Relaxed crystal structures

MgCd2Te3 (Cc), relaxed in r2SCANh:
{"group": "Cc", "cell": {"a": 7.974, "b": 13.818, "c": 7.979, "beta": 109.19}, "sites": [["Mg", "4a", 0, 0.0829, 0], ["Cd", "4a", 0.0001, 0.2494, 0.5017], ["Cd", "4a", 0.0007, 0.4166, 0.0021], ["Te", "4a", 0.3713, 0.0836, 0.1257], ["Te", "4a", 0.3767, 0.2523, 0.6252], ["Te", "4a", 0.3774, 0.4189, 0.1289]]}

Mg2Cd2Te3Se (C2), relaxed in r2SCAN:
{"group": "C2", "cell": {"a": 14.287, "b": 6.386, "c": 6.39, "beta": 116.5}, "sites": [["Mg", "4c", 0.1182, 0, 0.3834], ["Cd", "4c", 0.122, 0.525, 0.8629], ["Te", "2a", 0, 0.2572, 0], ["Te", "4c", 0.2498, 0.2646, 0.7406], ["Se", "2b", 0, 0.7702, 0.5]]}

Mg2Cd2Te3Se (P-4m2), relaxed in r2SCAN:
{"group": "P-4m2", "cell": {"a": 4.534, "c": 12.632}, "sites": [["Se", "1a", 0, 0, 0], ["Mg", "2g", 0, 0.5, 0.1053], ["Te", "2f", 0.5, 0.5, 0.2328], ["Cd", "2g", 0, 0.5, 0.6335], ["Te", "1d", 0, 0, 0.5]]}

MgHg2Cd2Te5 (I-4m2), relaxed in r2SCAN:
{"group": "I-4m2", "cell": {"a": 4.634, "c": 32.637}, "sites": [["Mg", "2a", 0, 0, 0], ["Hg", "4e", 0, 0, 0.1996], ["Cd", "4e", 0, 0, 0.4012], ["Te", "2c", 0, 0.5, 0.25], ["Te", "4f", 0, 0.5, 0.0482], ["Te", "4f", 0, 0.5, 0.6489]]}

MgHg2Cd2Te5 (C2), relaxed in r2SCAN:
{"group": "C2", "cell": {"a": 14.608, "b": 6.545, "c": 10.336, "beta": 134.85}, "sites": [["Mg", "2a", 0, 0, 0], ["Hg", "4c", 0.3998, 0.0013, 0.199], ["Cd", "4c", 0.2007, 0.0008, 0.6004], ["Te", "4c", 0.1978, 0.248, 0.1], ["Te", "4c", 0.5994, 0.2554, 0.2971], ["Te", "2b", 0, 0.2505, 0.5]]}
